Relaxed structures from a DFT study of an O vacancy near the interface of nitrided SiO2 on the polar faces of 4H-SiC

They can include metastable forms and reference structures, such as a clean host or a free molecule. Learned potentials proposed many of the starting structures, and made any amorphous part.

A periodic cell (C166H6N26O123Si244, charge +1, net moment 1 μB), relaxed in HSE06:
565
Lattice="10.6704 11.089 0 -11.524 11.089 0 -0.4669 -0.38 26.8402" pbc="T T T"
C -3.528 11.793 0.561
C 7.563 11.798 0.57
C 3.293 7.293 0.703
C 0.208 7.948 0.697
C -9.488 13.155 0.736
C 1.609 13.153 0.739
C 2.867 18.383 0.712
C -0.221 19.036 0.692
C -0.961 2.944 0.824
C -4.754 6.517 0.771
C -1.388 14.031 0.825
C -5.182 17.608 0.755
C 1.219 5.062 0.887
N -2.719 8.788 0.914
N 8.377 8.79 0.911
N -5.686 9.567 0.896
N 5.409 9.569 0.895
N -0.548 10.971 0.925
N 10.548 10.973 0.922
C 0.794 16.15 0.889
N -1.846 5.825 1.035
N -8.643 10.251 0.966
N 2.455 10.251 0.968
N -6.512 12.467 0.951
N 4.583 12.468 0.957
N -4.423 14.698 0.995
N 6.673 14.698 1.001
N -7.325 15.375 0.997
N 3.772 15.374 1.003
N -2.273 16.913 1.03
Si -6.065 7.855 1.306
Si 5.031 7.856 1.3
Si 1.996 8.551 1.347
Si -1.047 9.289 1.318
Si -3.988 10.009 1.276
Si 7.106 10.011 1.276
Si -1.788 12.225 1.329
Si 9.307 12.227 1.329
Si 1.568 19.641 1.349
Si -1.475 20.379 1.314
Si 0.771 3.336 1.448
Si 2.95 5.519 1.443
Si -3.047 7.078 1.425
Si -6.953 10.759 1.386
Si 4.143 10.76 1.388
Si -9.942 11.416 1.378
Si 1.155 11.414 1.381
Si -4.837 12.992 1.37
Si 6.257 12.994 1.379
Si -7.758 13.68 1.385
Si 3.338 13.68 1.389
Si 0.344 14.423 1.449
Si 2.524 16.608 1.448
Si -3.475 18.167 1.417
Si -2.317 4.138 1.456
Si -0.157 6.251 1.486
Si -2.744 15.226 1.453
Si -5.677 15.869 1.45
Si 5.42 15.868 1.46
Si -0.584 17.34 1.483
C -6.1 7.774 3.217
C 4.996 7.774 3.213
C 1.995 8.497 3.244
C -0.968 9.239 3.228
C -3.964 10.031 3.203
C 7.132 10.031 3.203
C -1.836 12.223 3.232
C 9.26 12.224 3.232
C 1.568 19.587 3.244
C -1.395 20.329 3.225
C 0.75 3.335 3.312
C -2.262 4.089 3.321
C 2.886 5.566 3.31
C -0.117 6.289 3.336
C -3.116 7.058 3.298
C -6.952 10.734 3.269
C 4.145 10.734 3.272
C -9.942 11.469 3.266
C 1.155 11.468 3.269
C -4.809 12.946 3.259
C 6.286 12.947 3.266
C -7.807 13.681 3.277
C 3.29 13.681 3.282
C 0.324 14.423 3.313
C -2.689 15.178 3.318
C -5.664 15.919 3.316
C 5.433 15.918 3.324
C 2.46 16.654 3.314
C -0.544 17.378 3.333
C -3.544 18.147 3.292
Si 0.303 1.606 3.897
Si 2.457 3.831 3.925
Si -0.547 4.562 3.936
Si -3.537 5.33 3.937
Si 4.586 6.064 3.915
Si 1.593 6.788 3.919
Si -1.405 7.539 3.919
Si -4.395 8.3 3.874
Si 6.701 8.299 3.869
Si -7.385 9.006 3.875
Si 3.711 9.006 3.875
Si 0.725 9.739 3.886
Si -2.256 10.488 3.859
Si 8.841 10.488 3.856
Si -5.244 11.23 3.891
Si 5.852 11.23 3.893
Si -8.234 11.959 3.903
Si 2.863 11.959 3.907
Si -0.124 12.694 3.899
Si -3.113 13.442 3.902
Si 7.983 13.443 3.905
Si -6.093 14.179 3.908
Si 5.003 14.18 3.915
Si 2.03 14.919 3.928
Si -0.973 15.651 3.934
Si -3.964 16.419 3.931
Si 4.16 17.153 3.92
Si 1.167 17.877 3.919
Si -1.832 18.628 3.913
Si 0.298 20.829 3.883
C 0.302 1.606 5.788
C 2.45 3.834 5.807
C -0.546 4.569 5.814
C -3.537 5.325 5.816
C 4.582 6.063 5.801
C 1.589 6.791 5.808
C -1.407 7.538 5.804
C -4.399 8.283 5.781
C 6.697 8.282 5.778
C -7.383 9.003 5.782
C 3.712 9.003 5.782
C 0.729 9.736 5.784
C -2.258 10.48 5.765
C 8.838 10.479 5.762
C -5.245 11.226 5.791
C 5.851 11.226 5.793
C -8.231 11.961 5.795
C 2.865 11.962 5.8
C -0.124 12.696 5.79
C -3.109 13.439 5.793
C 7.987 13.439 5.796
C -6.089 14.181 5.796
C 5.008 14.182 5.803
C 2.023 14.923 5.811
C -0.972 15.657 5.812
C -3.964 16.413 5.811
C 4.157 17.152 5.805
C 1.164 17.879 5.807
C -1.834 18.626 5.8
C 0.303 20.824 5.779
Si 0.738 3.334 6.412
Si -2.261 4.084 6.412
Si 2.877 5.563 6.415
Si -0.127 6.304 6.415
Si -3.116 7.05 6.424
Si -6.099 7.784 6.421
Si 4.996 7.783 6.416
Si 2.009 8.512 6.425
Si -0.977 9.258 6.416
Si -3.965 9.998 6.41
Si 7.131 9.998 6.405
Si -6.953 10.728 6.414
Si 4.143 10.728 6.415
Si -9.94 11.458 6.398
Si 1.157 11.458 6.404
Si -1.831 12.198 6.399
Si 9.265 12.198 6.396
Si -4.814 12.947 6.418
Si 6.283 12.948 6.422
Si -7.794 13.687 6.411
Si 3.303 13.688 6.417
Si 0.312 14.423 6.414
Si -2.688 15.171 6.407
Si -5.67 15.91 6.42
Si 5.429 15.912 6.427
Si 2.453 16.651 6.419
Si -0.551 17.392 6.41
Si -3.542 18.138 6.416
Si 1.585 19.601 6.423
Si -1.403 20.346 6.409
C -1.406 1.101 8.277
C 0.737 3.334 8.296
C -2.268 4.087 8.285
C -5.245 4.82 8.315
C 2.878 5.561 8.295
C -0.132 6.308 8.292
C -3.113 7.044 8.318
C -6.1 7.776 8.312
C 4.993 7.776 8.31
C -9.086 8.51 8.321
C 2.007 8.51 8.325
C -0.976 9.26 8.311
C -3.967 9.993 8.305
C 7.129 9.993 8.302
C -6.954 10.725 8.311
C 4.141 10.725 8.315
C -9.937 11.451 8.278
C 1.159 11.453 8.286
C -1.832 12.193 8.28
C 6.282 12.948 8.313
C -4.815 12.95 8.308
C -7.79 13.689 8.289
C 3.308 13.689 8.296
C 0.311 14.424 8.299
C -2.694 15.176 8.281
C -5.675 15.907 8.31
C 2.456 16.649 8.298
C -0.554 17.396 8.288
C -3.539 18.131 8.313
C -1.4 20.348 8.305
Si -1.003 2.835 8.866
Si -3.963 3.591 8.937
Si 1.163 5.094 8.888
Si -1.828 5.803 8.934
Si -4.821 6.545 8.945
Si 3.288 7.276 8.95
Si -2.682 8.771 8.941
Si -5.673 9.493 8.944
Si 5.422 9.494 8.938
Si -8.663 10.235 8.948
Si -11.636 10.984 8.928
Si -0.542 10.982 8.936
Si -3.535 11.716 8.933
Si 7.563 11.716 8.931
Si -6.524 12.454 8.933
Si 4.572 12.453 8.939
Si -9.488 13.163 8.884
Si 1.61 13.166 8.889
Si -1.43 13.926 8.869
Si -4.389 14.679 8.93
Si -7.383 15.412 8.937
Si 3.723 15.412 8.945
Si 0.742 16.182 8.887
Si -2.248 16.889 8.922
Si -5.252 17.631 8.928
Si -0.128 19.109 8.944
Si -3.107 19.861 8.924
Si -7.802 7.277 8.952
Si 0.292 8.02 8.953
Si 2.43 10.233 8.953
C -1.013 2.829 10.716
C 1.163 5.104 10.75
C -9.479 13.149 10.746
C -1.441 13.927 10.723
C -3.955 3.591 10.832
C -1.824 5.796 10.837
C -4.818 6.541 10.842
C -2.679 8.778 10.835
C -5.68 9.481 10.845
C 5.417 9.48 10.845
C -11.63 10.991 10.833
C -0.535 10.992 10.842
C -3.534 11.721 10.83
C 7.564 11.717 10.836
C 4.567 12.45 10.835
C -6.529 12.456 10.827
C 1.618 13.156 10.753
C -4.383 14.687 10.827
C -7.385 15.412 10.842
C 0.746 16.194 10.75
C -2.238 16.884 10.83
C -5.248 17.628 10.827
C -3.104 19.867 10.82
C -7.809 7.266 10.858
C 3.278 7.265 10.863
C 0.28 8.015 10.863
C -8.669 10.228 10.859
C 2.423 10.226 10.866
C 3.729 15.41 10.851
C -0.138 19.105 10.855
Si 0.731 3.329 11.14
Si 0.306 14.424 11.147
Si -1.384 1.139 11.436
Si -2.23 4.059 11.439
Si -3.103 7.046 11.436
Si 7.125 9.996 11.431
Si -6.952 10.727 11.449
Si -1.817 12.231 11.435
Si -4.823 12.96 11.433
Si 6.273 12.959 11.439
Si -2.661 15.155 11.441
Si -5.673 15.899 11.45
Si -3.523 18.129 11.38
Si -5.226 4.817 11.476
Si 2.839 5.533 11.482
Si -0.122 6.273 11.49
Si -6.106 7.749 11.493
Si 4.982 7.745 11.461
Si -9.098 8.495 11.475
Si 1.983 8.493 11.484
Si -0.978 9.28 11.477
Si -3.976 9.998 11.451
Si 4.137 10.724 11.456
Si -9.933 11.476 11.499
Si 1.161 11.483 11.501
Si -7.822 13.683 11.451
Si 3.28 13.688 11.459
Si 2.431 16.622 11.477
Si -0.531 17.366 11.48
Si -1.396 20.371 11.453
C 0.73 3.319 12.864
C 0.299 14.423 12.874
C -1.371 1.159 13.34
C -3.094 7.058 13.3
C -3.987 10.01 13.337
C -6.955 10.719 13.335
C 4.135 10.704 13.348
C -1.801 12.265 13.335
C -4.84 12.977 13.303
C 6.259 12.961 13.309
C -3.513 18.132 13.253
C -2.193 4.041 13.36
C -5.182 4.822 13.39
C 2.815 5.496 13.419
C -0.13 6.247 13.444
C -6.125 7.719 13.42
C 4.97 7.71 13.421
C -9.108 8.485 13.358
C 1.972 8.477 13.37
C -0.982 9.315 13.389
C 7.113 9.995 13.353
C -7.844 13.695 13.359
C 3.261 13.698 13.369
C -2.633 15.157 13.39
C -5.649 15.907 13.355
C 2.417 16.576 13.402
C -1.408 20.392 13.356
C -9.938 11.487 13.498
C 1.162 11.505 13.489
C -0.528 17.347 13.456
Si 6.703 8.243 13.78
Si 0.359 1.831 13.892
Si -2.691 2.349 13.93
Si 2.205 3.726 13.877
Si -0.374 4.376 13.896
Si -3.427 5.33 13.923
Si -7.397 8.998 13.922
Si 3.675 8.984 13.931
Si -2.297 10.556 13.945
Si 5.815 11.25 13.945
Si -5.269 11.253 13.935
Si -0.075 12.927 13.889
Si -3.123 13.446 13.928
Si 1.786 14.825 13.878
Si -0.801 15.481 13.907
Si -3.919 16.409 13.877
Si -1.819 18.661 13.906
Si 4.532 5.935 14.042
Si -1.419 7.585 13.96
Si -4.393 8.263 13.968
Si 8.821 10.545 13.954
Si -8.194 11.97 13.992
Si 2.902 11.976 13.997
Si -6.116 14.204 13.978
Si 4.997 14.21 13.99
Si -6.533 5.951 14.051
Si 1.56 6.727 14.085
Si -10.381 9.711 14.057
Si 0.723 9.739 14.069
Si 1.199 17.823 14.061
C 0.735 3.293 15.179
C 0.298 14.393 15.19
H 6.796 8.055 15.427
H -4.379 8.264 15.448
O -3.133 5.464 15.534
O -3.854 16.722 15.511
O -2.714 2.172 15.569
O 3.504 8.911 15.553
O -7.592 9.034 15.551
O -2.559 10.748 15.576
O 8.532 10.717 15.586
O 3.205 12.049 15.617
O -7.898 12.06 15.613
O -3.146 13.288 15.565
N -2.145 18.942 15.6
O 4.544 5.671 15.683
N -1.586 7.791 15.672
N -5.236 11.509 15.676
N 5.861 11.482 15.683
N -6.166 14.195 15.743
O 4.144 16.741 15.687
N 0.762 9.417 15.809
N 4.953 14.175 15.751
N 1.401 17.883 15.816
N 0.276 20.386 15.788
N 1.638 6.782 15.862
Si -3.553 18.196 16.072
Si -3.617 11.849 16.185
Si 7.48 11.831 16.192
H 0.724 3.266 16.266
Si -8.923 8.444 16.252
Si 2.145 8.418 16.299
Si 4.616 12.543 16.288
Si -6.486 12.552 16.281
H 0.289 14.359 16.278
Si -2.107 6.334 16.432
O -0.74 5.451 16.692
Si -0.599 8.787 16.695
Si -6.557 15.569 16.732
Si 4.601 15.568 16.734
Si -1.013 19.661 16.703
Si 0.481 17.124 17.122
Si 0.609 6.254 17.178
O -0.518 18.355 17.526
O -3.844 18.347 17.606
O -4.963 5.167 17.707
O 0.036 7.685 17.712
O -5.481 16.272 17.744
O -2.878 6.776 17.751
O 2.615 8.391 17.829
O -8.625 8.459 17.81
O -1.248 9.743 17.817
O 7.451 11.906 17.77
O -3.637 11.965 17.76
O -7.658 14.997 17.814
O 3.508 15.007 17.835
O -6.667 12.599 17.891
O 4.444 12.582 17.898
O -1.582 20.542 17.919
Si -4.224 6.348 18.523
O 1.145 5.657 18.609
Si -4.868 17.511 18.569
O -5.15 7.667 18.687
Si -7.596 13.651 18.734
Si 3.532 13.652 18.739
O 0.948 16.741 18.672
O 0.213 0.581 18.838
O 5.568 7.546 18.948
O -0.312 11.875 18.922
O -9.088 13.063 18.92
O 2.026 13.089 18.888
O 1.842 10.43 19.169
Si -1.136 10.502 19.235
Si -3.962 11.438 19.242
Si -1.511 21.445 19.25
Si 2.34 8.901 19.327
O -5.164 10.345 19.259
O 5.958 10.275 19.296
Si 7.165 11.367 19.258
Si -8.673 8.874 19.355
O -9.045 10.44 19.413
Si 1.198 11.876 19.52
Si -9.868 11.827 19.57
Si -5.599 8.838 19.714
O 8.512 10.622 19.684
O -2.63 10.705 19.729
O -3.964 16.989 19.772
O -3.673 5.811 19.934
Si 5.336 8.872 19.858
Si 0.648 6.373 20.022
O -7.189 8.735 19.951
Si 0.314 17.449 20.022
O -0.98 6.172 20.11
O 1.335 7.861 20.064
O 3.752 8.99 20.099
O 7.018 12.702 20.147
O -4.131 12.775 20.123
O -1.314 17.223 20.073
O 0.928 18.966 20.056
O -6.982 13.838 20.207
O 4.127 13.798 20.224
O -0.424 9.878 20.588
O -0.831 20.898 20.642
Si -2.312 5.469 20.739
Si -2.687 16.594 20.682
O -2.203 3.839 20.795
O -2.652 14.966 20.78
O -4.9 8.511 21.12
O 1.054 11.956 21.142
O -10.167 11.988 21.165
Si -3.196 2.659 21.306
O 6.044 8.526 21.25
Si -3.651 13.791 21.297
O 1.181 5.687 21.393
O 0.814 16.787 21.412
Si -6.437 13.691 21.719
Si 4.673 13.663 21.736
Si 0.208 10.738 21.834
O 6.094 14.438 21.818
O -5.028 14.489 21.812
Si -10.908 10.712 21.872
O 7.614 10.421 22.15
O -2.973 17.197 22.145
O -2.527 6.035 22.226
O -3.445 10.42 22.167
O 5.01 12.142 22.204
O -6.083 12.171 22.17
O -2.473 1.841 22.505
Si -4.462 9.219 22.486
O -2.939 12.955 22.488
Si 6.604 9.239 22.567
O -7.556 14.204 22.744
O -0.585 0.079 22.824
O -9.828 9.965 22.818
O 1.231 9.953 22.816
O -0.985 11.273 22.758
O 3.566 14.202 22.764
Si 1.29 5.791 22.998
Si 8.521 11.429 23.019
Si -2.552 11.464 23.001
Si 0.891 16.882 23.015
O -5.728 9.832 23.274
O -3.736 8.126 23.376
O 7.391 8.149 23.404
O 5.398 9.86 23.43
Si -3.776 17.68 23.446
O 1.835 4.378 23.526
Si -3.359 6.576 23.48
O 2.343 6.922 23.454
O 1.424 15.465 23.542
O 1.932 18.02 23.475
Si -6.216 11.338 23.552
Si 4.858 11.361 23.615
O -4.697 5.691 23.69
O -5.121 16.804 23.659
O -0.505 17.208 23.747
O -0.092 6.127 23.753
O -7.773 11.312 23.895
O 3.292 11.305 23.904
Si 3.184 3.673 24.03
Si 2.768 14.751 24.045
Si -9.043 10.379 24.18
Si 2.021 10.367 24.176
O -2.889 11.134 24.566
O 8.132 11.109 24.571
O -6.498 7.32 24.708
O 4.586 7.324 24.676
O 4.207 4.691 24.757
Si -5.798 5.862 24.847
Si 5.301 5.875 24.821
O -2.454 6.54 24.799
Si -8.091 7.537 24.813
Si 2.991 7.526 24.795
O -5.366 11.978 24.793
O 5.684 12.052 24.845
O 3.775 15.773 24.788
O -2.87 17.594 24.758
O -8.521 9.068 24.938
O 2.545 9.053 24.928
Si -0.97 6.058 25.109
O -8.875 13.649 25.076
O 2.224 13.631 25.078
Si -1.386 17.138 25.101
O -0.04 2.177 25.237
O -9.992 11.243 25.15
O 1.081 11.23 25.155
O -0.468 13.264 25.238
O -2.806 2.377 25.373
O -3.239 13.47 25.375
O -1.11 4.482 25.492
Si -3.907 11.969 25.527
Si 7.16 11.986 25.543
O -1.525 15.567 25.496
Si 1.438 1.674 25.701
Si 1.006 12.753 25.703
Si -1.349 2.923 25.849
Si -1.776 14.01 25.85
O 2.553 6.716 26.139
O -0.299 7.147 26.144
O 2.119 17.816 26.148
O -0.736 18.238 26.138
O -4.982 5.866 26.233
O -5.415 16.97 26.213
H 0.79 4.687 26.638
H 0.368 15.773 26.64
